Relaxed point defects in Sr3Se2P2Cd2 (R-3m)

Each is one defect in a periodic cell, named by the atoms that it adds and removes. Nearby atoms may have rearranged, and its site needn't be the most stable one. Unless it was free, the lattice is the bulk crystal's, which may come from another functional.

One Se vacancy (Cd14P14Se13Sr21), relaxed in r2SCAN:
62
Lattice="10.9661 -3.7988 0 -19.739 -3.7988 0 10.9661 -8.8638 -14.5788" pbc="T T T"
Se -6.58 -11.396 -12.752
Se -2.19 -11.395 -12.758
Se 2.191 -11.394 -12.757
Se 6.59 -11.399 -12.758
Se 10.964 -11.401 -12.757
Se 15.344 -11.401 -12.758
Se 19.738 -11.387 -12.758
Sr -8.774 -10.13 -10.924
Sr -4.386 -10.129 -10.926
Sr 0 -10.13 -10.925
Sr 4.387 -10.131 -10.927
Sr 8.774 -10.128 -10.925
Sr 13.158 -10.131 -10.924
Sr 17.543 -10.131 -10.927
P -0.001 -12.662 -9.073
P -6.58 -8.862 -9.073
P -2.194 -8.863 -9.073
P 2.194 -8.865 -9.072
P 6.578 -8.864 -9.075
P 10.965 -8.864 -9.069
P 15.352 -8.864 -9.074
Cd -2.194 -11.396 -8.269
Cd 2.193 -11.398 -8.266
Cd -4.387 -7.596 -8.267
Cd 0.001 -7.599 -8.265
Cd 4.386 -7.598 -8.266
Cd 8.77 -7.598 -8.266
Cd 13.158 -7.596 -8.266
Cd -10.963 -8.865 -6.303
Cd -6.574 -8.862 -6.302
Cd -2.191 -8.862 -6.303
Cd 2.194 -8.868 -6.302
Cd 6.577 -8.862 -6.303
Cd 0.001 -5.066 -6.295
Cd 4.386 -5.065 -6.304
P -13.158 -7.599 -5.502
P -8.771 -7.605 -5.495
P -4.379 -7.595 -5.496
P 0.002 -7.598 -5.495
P 4.38 -7.595 -5.495
P 8.773 -7.599 -5.497
P 2.193 -3.799 -5.496
Sr -15.352 -6.33 -3.652
Sr -10.964 -6.331 -3.651
Sr -6.578 -6.332 -3.653
Sr 6.579 -6.332 -3.652
Sr -2.184 -6.326 -3.65
Sr 2.185 -6.327 -3.649
Sr 10.965 -6.342 -3.649
Se -17.55 -5.072 -1.825
Se -13.155 -5.057 -1.825
Se -8.774 -5.059 -1.825
Se -4.379 -5.067 -1.825
Se 4.379 -5.065 -1.826
Se 8.775 -5.071 -1.825
Sr -15.353 -3.8 0
Sr -10.965 -3.79 -0.005
Sr -6.578 -3.798 0
Sr -2.187 -3.803 -0.006
Sr 2.186 -3.803 -0.006
Sr 6.579 -3.798 0
Sr -0.001 0 0
